Relaxed crystal structures

PuBC (Cmcm), relaxed in PBE:
{"group": "Cmcm", "cell": {"a": 3.645, "b": 12.051, "c": 3.35}, "sites": [["Pu", "4c", 0, 0.1403, 0.25], ["B", "4c", 0, 0.4641, 0.25], ["C", "4c", 0, 0.3361, 0.25]]}
